Relaxed surfaces of MgTi3Al2O10 (Amm2)

Miller indices refer to the conventional cell with roughly a = 9.8 Å, b = 3.7 Å, c = 9.5 Å. A slab's termination, or an adsorbate's site, needn't be the most stable one. Unless it was free, the lattice is the bulk crystal's, which may come from another functional.

A (010) slab (12 Al, 6 Mg, 60 O and 18 Ti atoms), relaxed in r2SCAN:
96
Lattice="9.5218 0 0 0 9.8616 0 0 0 23.8667" pbc="T T F"
O 1.986 0 7.227
O 0.399 3.659 7.16
O 0.399 6.203 7.16
O 9.124 1.448 7.258
O 6.718 2.007 7.306
O 2.815 3.273 7.346
O 2.815 6.588 7.346
O 6.718 7.855 7.306
O 9.124 8.414 7.258
Mg 7.769 0 7.377
Ti 1.363 1.838 7.419
O 7.443 4.931 7.44
Ti 1.363 8.024 7.419
Al 8.212 3.121 7.523
Ti 1.804 4.931 7.462
Al 8.212 6.741 7.523
O 4.269 1.443 9.026
Ti 6.051 1.855 9.002
Ti 6.051 8.007 9.002
O 4.269 8.419 9.026
O 6.806 0 9.132
O 5.177 3.678 9.13
Ti 6.562 4.931 9.119
O 5.177 6.184 9.13
Mg 2.961 0 9.152
O 1.724 1.887 9.185
Al 3.436 3.076 9.167
O 2.407 4.931 9.23
Al 3.436 6.786 9.167
O 1.724 7.975 9.185
O 7.776 3.197 9.27
O 7.776 6.664 9.27
O 2.044 0 11.009
Mg 7.636 0 10.983
O 6.525 1.922 10.984
O 2.949 3.186 10.98
O 7.216 4.931 11.037
O 2.949 6.676 10.98
O 6.525 7.939 10.984
O 9.027 1.4 11.082
Ti 1.233 1.811 11.102
Al 8.141 3.057 11.07
O 0.371 3.661 11.056
Ti 1.7 4.931 11.072
O 0.371 6.201 11.056
Al 8.141 6.804 11.07
Ti 1.233 8.05 11.102
O 9.027 8.462 11.082
O 4.266 1.4 12.785
Ti 5.994 1.811 12.765
Al 3.38 3.057 12.796
O 5.132 3.661 12.81
O 2.455 4.931 12.829
Ti 6.461 4.931 12.795
O 5.132 6.201 12.81
Al 3.38 6.804 12.796
Ti 5.994 8.05 12.765
O 4.266 8.462 12.785
Mg 2.875 0 12.884
O 6.805 0 12.858
O 1.764 1.922 12.883
O 7.71 3.186 12.887
O 7.71 6.676 12.887
O 1.764 7.939 12.883
O 3.015 3.197 14.597
O 7.168 4.931 14.637
O 3.015 6.664 14.597
O 2.045 0 14.734
Mg 7.722 0 14.715
O 6.485 1.887 14.682
Al 8.197 3.076 14.699
O 0.416 3.678 14.737
Ti 1.801 4.931 14.747
O 0.416 6.184 14.737
Al 8.197 6.786 14.699
O 6.485 7.975 14.682
O 9.03 1.443 14.841
O 9.03 8.419 14.841
Ti 1.29 1.855 14.864
Ti 1.29 8.007 14.864
Al 3.451 3.121 16.344
Al 3.451 6.741 16.344
Ti 6.123 1.838 16.447
O 2.683 4.931 16.427
Ti 6.565 4.931 16.404
Ti 6.123 8.024 16.447
Mg 3.008 0 16.489
O 7.576 3.273 16.521
O 7.576 6.588 16.521
O 6.747 0 16.639
O 4.363 1.448 16.608
O 1.957 2.007 16.561
O 1.957 7.855 16.561
O 4.363 8.414 16.608
O 5.16 3.659 16.707
O 5.16 6.203 16.707

A (011) slab (6 Al, 3 Mg, 30 O and 9 Ti atoms), relaxed in r2SCAN with the first 16 atoms held:
48
Lattice="5.1017 0 0 0 9.8616 0 0 0 23.6766" pbc="T T F"
O 4.785 3.226 10.772
O 4.785 6.636 10.772
O 0.563 0 11.11
Ti 0.815 4.931 11.208
Ti 1.286 1.843 11.389
Ti 1.286 8.019 11.389
O 2.088 3.674 11.698
O 2.088 6.187 11.698
O 2.902 1.425 12.011
O 2.902 8.436 12.011
Al 3.724 3.091 12.328
Al 3.724 6.771 12.328
Mg 4.168 0 12.499
O 4.594 4.931 12.663
O 0.121 1.953 12.905
O 0.121 7.908 12.905
O 1.165 3.251 7.338
O 1.165 6.61 7.338
O 1.974 0 7.59
Ti 2.041 4.931 7.827
Ti 2.492 1.851 7.975
Ti 2.492 8.011 7.975
O 3.443 3.674 8.137
O 3.443 6.188 8.137
O 4.195 1.452 8.509
O 4.195 8.409 8.509
Al 5.005 3.087 8.878
Al 5.005 6.774 8.878
Mg 0.319 0 9.05
O 0.803 4.931 9.228
O 1.435 1.909 9.44
O 1.435 7.953 9.44
O 3.405 3.2 14.11
O 3.405 6.661 14.11
O 4.228 0 14.539
Ti 4.482 4.931 14.709
Ti 4.896 1.841 14.949
Ti 4.896 8.02 14.949
O 0.663 3.671 15.17
O 0.663 6.191 15.17
O 1.436 1.449 15.6
Al 2.361 3.107 15.573
Al 2.361 6.754 15.573
O 1.436 8.412 15.6
Mg 2.739 0 15.921
O 3.039 4.931 15.941
O 3.706 2.012 16.313
O 3.706 7.849 16.313

A (100) slab (4 Al, 2 Mg, 20 O and 6 Ti atoms), relaxed in r2SCAN with the first 16 atoms held:
32
Lattice="3.6667 0 0 1.8333 4.7609 0 0 0 32.998" pbc="T T F"
O 1.833 4.355 12.112
O 1.833 1.778 12.56
Al 3.667 1.348 12.696
O 3.667 2.953 13.833
Ti 1.833 3.496 13.944
O 3.667 0.467 14.361
Mg 3.667 1.824 15.786
O 1.833 2.721 15.786
O 3.667 0.467 17.212
Ti 1.833 3.496 17.629
O 3.667 2.953 17.74
Al 3.667 1.348 18.877
O 1.833 1.778 19.012
O 1.833 4.355 19.461
O 3.667 2.28 20.717
Ti 1.833 2.992 20.717
O 3.667 0.406 7.288
O 3.667 2.962 7.814
Ti 1.833 3.561 7.894
Al 3.667 1.373 8.867
O 1.833 1.78 9.175
O 1.833 4.389 9.598
O 3.667 2.313 10.9
Ti 1.833 2.966 10.88
O 1.833 4.351 21.973
O 1.833 1.758 22.418
Al 3.667 1.332 22.535
O 3.667 2.964 23.636
Ti 1.833 3.48 23.82
O 3.667 0.459 24.263
Mg 3.667 1.975 25.432
O 1.833 2.627 25.552

A (302) slab (8 Al, 4 Mg, 40 O and 12 Ti atoms), relaxed in r2SCAN with the first 28 atoms held:
64
Lattice="3.6667 0 0 1.8333 17.3565 0 0 0 25.1614" pbc="T T F"
O 1.833 10.828 10.547
O 3.667 5.773 10.675
O 3.667 13.25 10.692
Ti 3.667 11.414 10.951
Ti 1.833 6.156 11.074
Al 3.667 15.024 11.208
O 3.667 16.992 11.184
Ti 3.667 0.145 11.402
Al 1.833 9.015 11.531
Mg 3.667 3.733 11.64
O 1.833 15.302 11.564
O 3.667 9.446 11.665
O 3.667 1.807 12.042
O 1.833 4.471 12.15
O 1.833 7.344 12.401
O 3.667 11.822 12.76
O 3.667 14.746 13.252
O 1.833 9.69 13.38
O 1.833 17.168 13.397
Ti 1.833 15.331 13.656
Ti 3.667 10.074 13.779
Al 3.667 1.585 13.913
O 3.667 3.553 13.889
Ti 1.833 4.062 14.107
Al 3.667 12.933 14.236
O 1.833 1.863 14.269
Mg 1.833 7.651 14.345
O 1.833 13.364 14.37
O 3.667 4.065 7.317
O 1.833 9.435 7.837
O 1.833 1.778 7.938
O 3.667 7.074 7.967
Ti 3.667 2.536 8.168
Ti 1.833 7.666 8.291
O 1.833 12.942 8.284
Al 1.833 10.977 8.632
Al 3.667 5.185 8.761
Ti 3.667 13.475 8.795
O 3.667 11.34 8.884
Mg 1.833 0.089 9.049
O 1.833 5.628 8.993
O 3.667 15.189 9.138
O 3.667 0.426 9.521
O 3.667 3.468 9.698
O 1.833 7.984 10.075
O 1.833 5.675 14.792
O 3.667 8.356 14.836
O 3.667 11.219 15.101
O 1.833 15.794 15.412
O 3.667 1.325 15.861
O 3.667 13.665 16.036
Ti 1.833 1.805 16.194
O 1.833 3.628 16.351
Al 1.833 5.55 16.646
O 1.833 7.447 16.64
Ti 1.833 13.912 16.614
Ti 3.667 7.997 16.756
Al 1.833 16.745 16.901
O 3.667 5.796 17.074
Mg 3.667 11.489 17.13
O 1.833 0.159 17.159
O 1.833 12.258 17.417
O 3.667 9.495 17.53
O 1.833 15.259 17.829

A (201) slab (10 Al, 5 Mg, 50 O and 15 Ti atoms), relaxed in r2SCAN with the first 32 atoms held:
80
Lattice="3.6667 0 0 0 21.4455 0 0 0 25.9461" pbc="T T F"
Ti 1.833 12.407 10.861
Al 1.833 15.301 10.955
O 0 15.746 11.032
Mg 0 10.075 11.729
O 1.833 2.178 11.777
O 1.833 5.952 11.793
O 0 18.24 11.819
Ti 0 6.485 11.945
O 0 21.203 11.939
O 1.833 13.753 12.028
Al 1.833 4.003 12.065
O 1.833 10.871 12.141
Ti 1.833 0.389 12.266
O 0 4.323 12.383
O 0 8.214 12.37
O 1.833 16.204 12.703
Ti 0 16.635 13.051
Al 0 19.529 13.144
O 1.833 19.973 13.222
Mg 1.833 14.302 13.918
O 1.833 1.022 14.009
O 0 6.406 13.966
O 0 10.18 13.982
O 1.833 3.985 14.128
Ti 1.833 10.713 14.134
O 0 17.98 14.218
Al 0 8.231 14.254
O 0 15.099 14.33
Ti 0 4.617 14.455
O 1.833 8.551 14.572
O 1.833 12.442 14.559
O 0 20.432 14.892
O 1.833 15.183 7.225
O 1.833 18.583 7.168
O 0 20.926 7.188
O 0 9.817 7.425
Mg 0 1.421 7.509
Ti 0 19.247 7.556
O 0 12.865 7.689
O 1.833 2.098 7.785
Ti 1.833 13.516 7.917
Al 1.833 16.81 7.856
O 0 17.136 8.119
O 1.833 7.645 8.333
Ti 0 8.414 8.478
Al 0 11.119 8.703
O 1.833 11.597 8.917
O 0 19.425 9.429
O 0 1.514 9.561
Mg 1.833 6.061 9.629
O 1.833 14.095 9.64
Ti 1.833 2.24 9.676
O 1.833 16.978 9.809
O 0 9.585 9.853
O 1.833 3.987 10.048
O 0 6.572 10.064
Ti 0 17.551 10.141
Al 0 21.153 10.097
O 1.833 21.386 10.17
O 0 12.019 10.624
Ti 1.833 20.749 15.404
Al 1.833 2.18 15.48
O 0 2.857 15.528
O 0 5.375 16.214
O 1.833 14.413 16.226
Mg 0 18.474 16.208
O 0 8.224 16.251
Ti 0 14.979 16.272
O 1.833 10.595 16.392
Al 1.833 12.555 16.422
O 1.833 19.198 16.413
O 1.833 0.715 16.482
Ti 1.833 8.796 16.473
O 0 12.805 16.824
O 0 16.543 16.875
O 1.833 3.321 17.299
Ti 0 3.876 17.431
Al 0 6.616 17.513
O 1.833 7.33 17.704
O 0 5.222 18.604

A (100) slab (16 Al, 8 Mg, 80 O and 24 Ti atoms), relaxed in r2SCAN:
128
Lattice="7.3333 0 0 3.6667 9.5218 0 0 0 34.4231" pbc="T T F"
O 5.498 7.123 7.424
O 9.165 7.123 7.424
Mg 3.665 7.817 7.442
Mg 7.331 7.817 7.442
O 3.665 0.128 7.952
O 7.331 0.128 7.952
O 1.831 4.551 8.636
O 5.498 4.551 8.636
O 1.831 1.959 9.146
O 5.498 1.959 9.146
Ti 5.498 6.238 9.061
Ti 9.165 6.238 9.061
Ti 3.665 1.338 9.155
Ti 7.331 1.338 9.155
O 3.665 6.906 9.325
O 7.331 6.906 9.325
Al 1.831 3.532 10.151
Al 5.498 3.532 10.151
O 3.665 3.038 10.563
O 7.331 3.038 10.563
Al 3.665 8.088 10.748
Al 7.331 8.088 10.748
O 3.665 0.366 10.777
O 7.331 0.366 10.777
O 5.498 7.815 10.768
O 9.165 7.815 10.768
O 5.498 5.167 10.986
O 9.165 5.167 10.986
Ti 3.665 1.742 12.233
Ti 7.331 1.742 12.233
O 1.831 2.331 12.344
O 5.498 2.331 12.344
Ti 5.498 6.376 12.3
Ti 9.165 6.376 12.3
O 3.665 7.108 12.356
O 7.331 7.108 12.356
O 3.665 0.287 13.412
O 7.331 0.287 13.412
O 5.498 5.033 13.55
O 9.165 5.033 13.55
O 3.665 2.877 13.954
O 7.331 2.877 13.954
O 5.498 7.626 14.027
O 9.165 7.626 14.027
Al 1.831 3.281 14.1
Al 5.498 3.281 14.1
Al 3.665 8.062 14.115
Al 7.331 8.062 14.115
O 1.831 1.678 15.205
O 5.498 1.678 15.205
Ti 3.665 1.157 15.31
Ti 7.331 1.157 15.31
O 3.665 6.445 15.285
O 7.331 6.445 15.285
Ti 5.498 5.901 15.377
Ti 9.165 5.901 15.377
O 3.665 8.956 15.741
O 7.331 8.956 15.741
O 1.831 4.162 15.779
O 5.498 4.162 15.779
O 3.665 1.921 17.146
O 7.331 1.921 17.146
Mg 1.831 2.818 17.198
Mg 5.498 2.818 17.198
O 5.498 6.682 17.224
O 9.165 6.682 17.224
Mg 3.665 7.579 17.172
Mg 7.331 7.579 17.172
O 1.831 4.195 18.629
O 5.498 4.195 18.629
O 3.665 8.923 18.591
O 7.331 8.923 18.591
Ti 3.665 1.14 18.993
Ti 7.331 1.14 18.993
O 1.831 1.684 19.085
O 5.498 1.684 19.085
Ti 5.498 5.918 19.06
Ti 9.165 5.918 19.06
O 3.665 6.439 19.165
O 7.331 6.439 19.165
O 3.665 2.865 20.343
O 7.331 2.865 20.343
Al 1.831 3.301 20.255
Al 5.498 3.301 20.255
Al 3.665 8.042 20.27
Al 7.331 8.042 20.27
O 5.498 7.638 20.416
O 9.165 7.638 20.416
O 3.665 0.272 20.82
O 7.331 0.272 20.82
O 5.498 5.048 20.958
O 9.165 5.048 20.958
O 1.831 2.347 22.014
O 5.498 2.347 22.014
O 3.665 7.091 22.026
O 7.331 7.091 22.026
Ti 3.665 1.615 22.07
Ti 7.331 1.615 22.07
Ti 5.498 6.503 22.137
Ti 9.165 6.503 22.137
O 3.665 0.406 23.384
O 7.331 0.406 23.384
O 3.665 3.054 23.602
O 7.331 3.054 23.602
Al 1.831 3.327 23.622
Al 5.498 3.327 23.622
O 5.498 5.127 23.593
O 9.165 5.127 23.593
O 5.498 7.798 23.807
O 9.165 7.798 23.807
Al 3.665 8.293 24.219
Al 7.331 8.293 24.219
O 1.831 2.145 25.045
O 5.498 2.145 25.045
Ti 5.498 6.099 25.215
Ti 9.165 6.099 25.215
O 3.665 6.72 25.224
O 7.331 6.72 25.224
Ti 3.665 1.477 25.309
Ti 7.331 1.477 25.309
O 3.665 9.312 25.734
O 7.331 9.312 25.734
O 5.498 4.889 26.418
O 9.165 4.889 26.418
O 3.665 2.362 26.946
O 7.331 2.362 26.946
Mg 1.831 3.056 26.928
Mg 5.498 3.056 26.928
